Relaxed structures from a DFT study of an adlayer of acac on Ru/Si-terminated CsCl-type RuSi(110)

They can include metastable forms and reference structures, such as a clean host or a free molecule. Learned potentials proposed many of the starting structures, and made any amorphous part.

A slab (25 C, 35 H, 10 O, 32 Ru and 32 Si atoms), relaxed in rev-vdW-DF2 with the first 32 atoms held:
134
Lattice="10.1525 0 0 -3.3842 9.5719 0 0 0 27.5" pbc="T T F"
Ru 0.846 1.196 6
Si 3.384 1.196 6
Ru 5.922 1.196 6
Si 8.46 1.196 6
Si 0 3.59 6
Ru 2.538 3.59 6
Si 5.076 3.59 6
Ru 7.614 3.59 6
Ru -0.846 5.982 6
Si 1.692 5.982 6
Ru 4.23 5.982 6
Si 6.768 5.982 6
Si -1.692 8.375 6
Ru 0.846 8.375 6
Si 3.384 8.375 6
Ru 5.922 8.375 6
Si 0 0 8.072
Ru 2.538 0 8.072
Si 5.076 0 8.072
Ru 7.614 0 8.072
Ru -0.846 2.393 8.072
Si 1.692 2.393 8.072
Ru 4.23 2.393 8.072
Si 6.768 2.393 8.072
Si -1.692 4.786 8.072
Ru 0.846 4.786 8.072
Si 3.384 4.786 8.072
Ru 5.922 4.786 8.072
Ru -2.538 7.179 8.072
Si 0 7.179 8.072
Ru 2.538 7.179 8.072
Si 5.076 7.179 8.072
Ru 0.858 1.19 10.064
Si 3.372 1.185 10.13
Ru 5.961 1.177 10.082
Ru 2.495 3.609 10.14
Ru 7.605 3.619 10.138
Ru -0.874 6.006 10.084
Ru 4.205 5.982 10.119
Ru 0.905 8.375 10.077
Ru 5.926 8.382 10.093
Si 8.466 1.186 10.159
Si -0.01 3.628 10.159
Si 5.061 3.593 10.186
Si 6.733 5.98 10.227
Si -1.679 8.346 10.164
Si 1.66 6.017 10.256
Si 3.405 8.348 10.266
Si 0.022 0.028 12.074
Ru 4.239 2.287 12.074
Si 6.724 2.349 12.057
Ru -0.757 2.368 12.092
Ru -0.824 9.5 12.088
Si 1.705 9.567 12.136
Ru 7.646 0.045 12.238
Ru 0.766 4.818 12.204
Ru 5.876 4.755 12.229
Si 3.392 4.87 12.161
Ru 7.526 7.163 12.242
Si 1.692 2.397 12.326
Ru 2.519 7.203 12.328
Si -1.702 4.821 12.417
Si -0.169 7.116 12.705
Si 5.016 7.112 12.666
O 2.705 2.68 13.81
H -2.748 8.085 13.841
H 8.528 2.856 13.985
H 2.574 0.061 14.171
C 8.517 3.976 14.282
O 0.677 4.487 14.32
O 8.275 0.215 14.376
H 6.254 1.986 14.383
O 6.182 4.419 14.363
O 2.295 7.669 14.424
O -0.366 7.108 14.513
O 5.097 7.095 14.451
H 5.596 0.378 14.616
C 7.432 7.206 14.604
H 1.014 0.74 14.81
C 2.096 0.678 14.994
C 2.764 1.993 15.001
C -0.311 4.106 14.981
C 7.219 4.122 15.009
C 6.201 1.157 15.104
C -1.459 7.054 15.218
C 6.141 7.056 15.205
C 7.564 0.618 15.374
H 2.747 5.272 15.438
C 2.212 7.309 15.667
H 4.043 3.455 15.752
H 2.249 0.121 15.919
H 5.709 1.507 16.011
C 3.482 2.55 16
H 0.908 8.97 16.001
C 2.551 6.061 16.169
C -0.043 3.637 16.376
H -0.361 2.582 16.452
C 7.064 3.846 16.465
H 1.026 3.729 16.605
C 5.771 6.814 16.63
C 1.634 8.382 16.573
C 7.955 0.622 16.729
H 7.603 2.928 16.736
H 6.011 3.721 16.735
H 5.366 5.796 16.725
C -1.196 6.901 16.684
O 6.817 9.427 16.725
H -0.179 6.521 16.829
H 4.932 7.489 16.842
H 2.415 9.061 16.93
H -0.615 4.189 17.131
H 7.489 4.648 17.08
H -1.907 6.241 17.181
H -1.307 7.888 17.166
C 9.188 0.26 17.338
H 7.186 0.979 17.416
C 3.709 2.038 17.368
H 6.562 7 17.352
H 1.138 7.969 17.453
H 1.752 1.044 17.602
C 2.638 5.673 17.552
O 4.824 2.187 17.879
O 2.648 4.466 17.885
C 2.602 1.422 18.18
H 3.238 7.635 18.407
C 2.813 6.667 18.698
H 3.013 0.634 18.828
H 2.237 2.236 18.828
C 9.265 0.408 18.853
H -0.334 1.329 19.1
H 1.849 6.851 19.198
H 8.278 0.464 19.33
H 6.453 9.14 19.275
H 3.467 6.183 19.437

A slab (25 C, 35 H, 10 O, 32 Ru and 32 Si atoms), relaxed in rev-vdW-DF2 with the first 32 atoms held:
134
Lattice="10.1525 0 0 -3.3842 9.5719 0 0 0 27.5" pbc="T T F"
Ru 0.846 1.196 6
Si 3.384 1.196 6
Ru 5.922 1.196 6
Si 8.46 1.196 6
Si 0 3.59 6
Ru 2.538 3.59 6
Si 5.076 3.59 6
Ru 7.614 3.59 6
Ru -0.846 5.982 6
Si 1.692 5.982 6
Ru 4.23 5.982 6
Si 6.768 5.982 6
Si -1.692 8.375 6
Ru 0.846 8.375 6
Si 3.384 8.375 6
Ru 5.922 8.375 6
Si 0 0 8.072
Ru 2.538 0 8.072
Si 5.076 0 8.072
Ru 7.614 0 8.072
Ru -0.846 2.393 8.072
Si 1.692 2.393 8.072
Ru 4.23 2.393 8.072
Si 6.768 2.393 8.072
Si -1.692 4.786 8.072
Ru 0.846 4.786 8.072
Si 3.384 4.786 8.072
Ru 5.922 4.786 8.072
Ru -2.538 7.179 8.072
Si 0 7.179 8.072
Ru 2.538 7.179 8.072
Si 5.076 7.179 8.072
Ru 0.846 1.166 10.031
Ru 5.944 1.216 10.032
Ru 2.538 3.611 10.039
Ru 0.868 8.357 10.015
Ru 7.608 3.601 10.123
Ru -0.897 5.978 10.063
Ru 4.207 5.995 10.12
Ru 5.945 8.34 10.107
Si 3.387 1.167 10.181
Si 8.477 1.209 10.153
Si 0.027 3.607 10.172
Si 5.064 3.584 10.164
Si 1.661 6.026 10.219
Si 6.767 5.996 10.222
Si -1.641 8.355 10.233
Si 3.366 8.394 10.209
Si 0.104 0.074 12.122
Ru 7.636 0.054 12.097
Si 6.682 2.33 12.129
Ru -0.741 2.38 12.085
Ru 4.182 2.352 12.087
Ru 0.859 4.831 12.127
Ru 2.61 0.006 12.152
Si 3.383 4.721 12.19
Ru 5.899 4.775 12.162
Ru 2.484 7.285 12.229
Si -1.664 4.852 12.338
Ru 7.609 7.191 12.257
Si 5.022 7.142 12.455
Si 1.675 2.417 12.699
Si 5.213 0.097 12.864
Si -0.008 7.28 12.935
O 8.582 4.139 13.997
H 6.233 5.284 13.982
O 2.679 6.949 14.298
O 1.528 2.88 14.362
O 7.307 7.311 14.393
H 4.845 8.642 14.416
C 4.955 7.523 14.467
O 5.81 0.153 14.578
O -0.031 7.476 14.644
C 6.331 4.406 14.674
H 9.755 1.084 14.766
H 3.984 2.129 14.847
C 7.584 3.853 14.831
H 1.154 0.28 14.893
H 3.234 0.547 14.928
O 4.036 4.517 15.057
C 3.651 7.095 15.066
C 6.278 7.308 15.113
H 7.835 1.818 15.244
C 0.489 0.992 15.415
C 3.893 1.232 15.484
C 1.161 2.312 15.527
C 5.159 4.274 15.531
H -0.079 4.973 15.568
C 5.223 0.615 15.668
C 7.928 2.78 15.782
C -0.2 7.059 15.908
H 8.962 2.9 16.119
C -0.151 5.766 16.313
H 0.169 0.584 16.374
H 3.443 1.512 16.437
H -1.238 8.859 16.378
H 2.116 3.892 16.454
C 3.295 6.895 16.511
H 2.864 5.893 16.622
C 6.502 7.123 16.577
H 7.279 2.742 16.653
C 1.53 2.992 16.651
H 7.524 6.772 16.741
H 2.495 7.615 16.733
O 4.641 9.519 16.669
C 5.752 0.563 16.946
C -0.526 8.18 16.857
C 5.267 3.96 17.008
H 5.809 6.39 16.998
H 6.303 8.076 17.093
H 0.373 8.756 17.113
H 5.226 2.873 17.154
H 4.104 7.051 17.222
C 7.065 0.214 17.412
H 6.204 4.314 17.46
H 4.394 4.373 17.53
H 5.063 0.895 17.727
C -0.346 5.355 17.718
H -0.974 7.817 17.786
O -1.065 4.392 18.004
H -0.418 1.559 18.134
C 1.474 2.635 18.06
H 1.024 0.553 18.42
H 0.989 6.921 18.529
C 0.575 1.544 18.6
O 2.205 3.259 18.847
C 0.422 6.035 18.838
C 7.256 0.235 18.918
H 1.133 5.282 19.216
H 4.786 9.266 19.191
H 7.358 1.279 19.261
H 3.007 9.375 19.445
H 0.481 1.686 19.684
H -0.258 6.287 19.666

A slab (32 Ru and 32 Si atoms), relaxed in rev-vdW-DF2 with the first 32 atoms held:
64
Lattice="10.1525 0 0 -3.3842 9.5719 0 0 0 27.5" pbc="T T F"
Ru 0.846 1.196 6
Si 3.384 1.196 6
Ru 5.922 1.196 6
Si 8.46 1.196 6
Si 0 3.59 6
Ru 2.538 3.59 6
Si 5.076 3.59 6
Ru 7.614 3.59 6
Ru -0.846 5.982 6
Si 1.692 5.982 6
Ru 4.23 5.982 6
Si 6.768 5.982 6
Si -1.692 8.375 6
Ru 0.846 8.375 6
Si 3.384 8.375 6
Ru 5.922 8.375 6
Si 0 0 8.072
Ru 2.538 0 8.072
Si 5.076 0 8.072
Ru 7.614 0 8.072
Ru -0.846 2.393 8.072
Si 1.692 2.393 8.072
Ru 4.23 2.393 8.072
Si 6.768 2.393 8.072
Si -1.692 4.786 8.072
Ru 0.846 4.786 8.072
Si 3.384 4.786 8.072
Ru 5.922 4.786 8.072
Ru -2.538 7.179 8.072
Si 0 7.179 8.072
Ru 2.538 7.179 8.072
Si 5.076 7.179 8.072
Ru 0.847 1.196 10.09
Ru 5.923 1.197 10.091
Ru 2.539 3.589 10.091
Ru 7.615 3.589 10.09
Ru -0.845 5.982 10.09
Ru 4.231 5.982 10.091
Ru 0.847 8.376 10.091
Ru 5.923 8.375 10.09
Si 3.385 1.196 10.183
Si 8.461 1.196 10.183
Si 0 3.589 10.183
Si 5.077 3.589 10.183
Si 1.693 5.982 10.184
Si 6.769 5.982 10.183
Si -1.692 8.375 10.183
Si 3.385 8.375 10.183
Ru 7.615 -0.001 12.126
Ru -0.844 2.392 12.126
Ru 4.231 2.392 12.126
Ru 0.847 4.785 12.126
Ru 5.924 4.785 12.126
Ru -2.537 7.178 12.126
Ru 2.539 7.178 12.126
Ru -0.844 9.57 12.126
Si 5.077 -0.001 12.272
Si 1.693 2.392 12.271
Si 6.769 2.392 12.27
Si -1.691 4.785 12.272
Si 3.385 4.785 12.272
Si 0.001 7.178 12.272
Si 5.077 7.178 12.271
Si -3.383 9.571 12.272
